Relaxed surfaces of YBa2Na2B3N6 (Fmmm)

Miller indices refer to the conventional cell with roughly a = 11.2 Å, b = 10.3 Å, c = 7.6 Å. A slab's termination, or an adsorbate's site, needn't be the most stable one. Unless it was free, the lattice is the bulk crystal's, which may come from another functional.

A (001) slab (9 B, 6 Ba, 18 N, 6 Na and 3 Y atoms), relaxed in r2SCAN:
42
Lattice="7.5017 0 0 -0.792 7.4597 0 0 0 27.2727" pbc="T T F"
Ba 5.133 1.969 7.749
N 3.575 3.477 8.681
Na 4.607 5.463 8.681
N 7.1 2.517 9.486
B 6.958 3.866 9.512
N 5.09 0.082 9.601
N 6.765 5.204 9.641
B 3.739 0.097 9.755
Y 0.163 0.102 9.932
N 2.417 0.153 9.939
B 3.435 3.535 9.996
N 3.389 3.655 11.341
Ba 1.329 5.359 11.483
Ba 5.504 1.949 11.679
Na 1.911 1.692 11.92
Na 5.106 5.635 11.9
N 0.067 0.022 12.277
B 0.081 0.013 13.636
N 3.623 1.305 13.636
N 0.973 3.551 13.636
B -0.352 3.748 13.636
Y 3.379 3.75 13.636
N 5.815 3.919 13.636
N 3.186 6.098 13.636
B 2.993 7.429 13.636
N 0.067 0.022 14.995
Na 1.911 1.692 15.353
Na 5.106 5.635 15.373
Ba 5.504 1.949 15.593
Ba 1.329 5.359 15.79
N 3.389 3.655 15.932
Y 0.163 0.102 17.341
N 2.417 0.153 17.334
B 3.435 3.535 17.277
B 3.739 0.097 17.518
N 6.765 5.204 17.632
N 5.09 0.082 17.672
N 7.1 2.517 17.786
B 6.958 3.866 17.761
N 3.575 3.477 18.591
Na 4.607 5.463 18.592
Ba 5.133 1.969 19.524

A (001) slab (9 B, 6 Ba, 18 N, 6 Na and 3 Y atoms), relaxed in r2SCAN with the first 14 atoms held:
42
Lattice="7.5017 0 0 -0.792 7.4597 0 0 0 28.63" pbc="T T F"
N 0 0 13.082
Na 1.677 1.865 13.636
Ba 5.428 1.865 13.636
Ba 1.281 5.595 13.636
Na 5.032 5.595 13.636
N 3.355 3.73 14.191
Y 0 0 15.548
B 3.751 0 15.548
N 2.41 0.114 15.548
N -0.141 2.408 15.548
B -0.396 3.73 15.548
B 3.355 3.73 15.548
N 6.85 5.051 15.548
N 4.3 7.345 15.548
B 3.751 0 8
B -0.396 3.73 8
Y 0 0 8.053
N 2.414 0.124 8.127
N -0.132 2.413 8.127
N 6.842 5.046 8.127
N 4.296 7.336 8.127
Ba 5.098 2.162 9.309
Ba 1.611 5.298 9.309
Na 1.509 1.677 10.052
Na 5.201 5.782 10.052
N 0 0 10.388
B 3.751 0 11.64
B -0.396 3.73 11.64
B 0 0 11.723
N 3.517 1.338 11.69
N 0.959 3.639 11.69
N 5.75 3.821 11.69
N 3.193 6.122 11.69
Y 3.355 3.73 11.97
N 3.355 3.73 16.886
Na 1.762 1.959 17.019
Na 4.947 5.5 17.019
N 0 0 17.672
Ba 5.518 1.784 17.751
Ba 1.191 5.676 17.751
B 0 0 19.062
N 0 0 20.352

A (110) slab (9 B, 6 Ba, 18 N, 6 Na and 3 Y atoms), relaxed in r2SCAN with the first 18 atoms held:
42
Lattice="7.5017 0 0 0 7.6485 0 0 0 26.9896" pbc="T T F"
Na 1.677 1.912 11.63
Ba 5.428 1.912 11.63
Na 1.677 5.736 11.63
Ba 5.428 5.736 11.63
N 3.496 3.824 12.173
N 2.41 0 13.381
Y 0 0 13.495
B 3.751 0 13.495
N 0 2.467 13.495
B 0 3.824 13.495
B 3.751 3.824 13.495
N 0 5.182 13.495
N 5.092 0 13.609
N 4.006 3.824 14.816
Ba 2.073 1.912 15.36
Na 5.824 1.912 15.36
Ba 2.073 5.736 15.36
Na 5.824 5.736 15.36
Ba 1.204 6.12 7.959
Na 5.45 1.617 8.325
N 7.072 0.092 8.593
N 5.758 3.733 9.566
B 7.108 3.836 9.56
N 0.956 3.991 9.621
B 3.326 0.021 9.719
N 3.425 1.378 9.725
N 3.229 6.309 9.717
Y 3.261 3.784 9.843
B 7.256 0.097 9.904
N 7.391 0.031 11.239
N 0.11 0.031 15.751
B 0.246 0.097 17.086
Y 4.241 3.784 17.146
B 4.176 0.021 17.271
N 4.077 1.378 17.265
N 4.272 6.309 17.272
N 1.744 3.733 17.424
B 0.394 3.836 17.43
N 6.545 3.991 17.369
N 0.43 0.092 18.397
Na 2.052 1.617 18.664
Ba 6.298 6.12 19.03

A (100) slab (6 B, 4 Ba, 12 N, 4 Na and 2 Y atoms), relaxed in r2SCAN with the first 12 atoms held:
28
Lattice="6.3081 0 0 -1.6712 6.0827 0 0 0 25.2397" pbc="T T F"
Ba 1.159 1.521 10.689
B 4.313 1.521 10.689
B 0.324 4.562 10.689
Ba 3.478 4.562 10.689
N 3.668 2.013 11.762
N 0.969 4.07 11.762
B 0 0 13.477
Na 3.154 0 13.477
N 0.823 1.079 13.477
Na -0.836 3.041 13.477
Y 2.318 3.041 13.477
N 3.814 5.003 13.477
N 1.485 1.948 7.849
B 2.318 3.041 7.797
N 3.152 4.134 7.849
Y 0 0 8.064
Na 3.154 0 8.143
Na -0.836 3.041 8.143
N 4.947 1.038 9.551
N -0.31 5.045 9.551
N 3.583 2.078 14.974
N 1.054 4.005 14.974
B 4.307 1.526 15.957
B 0.33 4.557 15.957
Ba 1.167 1.53 16.63
Ba 3.47 4.552 16.63
N 4.965 1.024 16.983
N -0.328 5.059 16.983

A (311) slab (12 B, 8 Ba, 24 N, 8 Na and 4 Y atoms), relaxed in r2SCAN with the first 21 atoms held:
56
Lattice="6.3081 0 0 -0.6472 10.6937 0 0 0 28.7356" pbc="T T F"
Ba 1.159 0.157 12.245
B 4.313 0.157 12.245
Na 0.836 5.504 12.245
Y 3.99 5.504 12.245
N 5.339 7.276 13.172
N 5.485 3.83 13.268
N 3.668 0.297 13.418
B 0 2.909 13.831
Na 3.154 2.909 13.831
B -0.324 8.256 13.831
Ba 2.83 8.256 13.831
N 2.64 5.521 14.245
N 0.823 1.988 14.394
N 0.322 9.236 14.491
Y 2.318 0.314 15.418
Na 5.472 0.314 15.418
B 1.995 5.661 15.418
Ba 5.149 5.661 15.418
N 3.668 2.086 16.345
N 3.167 9.334 16.441
N 1.349 5.801 16.59
N 0.294 4.827 8.354
Ba 2.68 5.48 8.78
B 5.888 5.401 9.292
Y -0.477 10.527 9.287
Na 2.573 10.503 9.415
N 1.485 1.501 9.797
N 0.798 8.966 10.032
B 2.144 2.568 10.342
N 5.126 5.663 10.38
Ba 5.448 2.971 10.575
B 1.615 8.018 10.582
N 2.711 3.611 10.942
Na 4.981 7.957 10.876
N 4.971 0.016 11.033
N 2.436 7.12 11.118
B 4.304 3.066 17.006
B 3.956 8.406 17.012
Na 0.739 8.517 17.069
N 1.018 0.248 17.199
Ba 1.215 2.993 17.258
N 4.74 7.441 17.537
N 4.922 4.098 17.618
B 0.311 0.335 18.338
Y -0.058 5.94 18.507
Na 2.974 6.01 18.467
Ba 3.367 0.278 19.007
N 6.026 0.534 19.503
N 1.086 7.587 19.469
N 1.029 4.387 19.696
Na 5.363 2.868 20.03
B 2.036 3.562 20.04
N 3.019 2.679 20.098
B 2.109 8.157 20.137
N 3.046 8.868 20.737
Ba 5.571 9.094 20.918
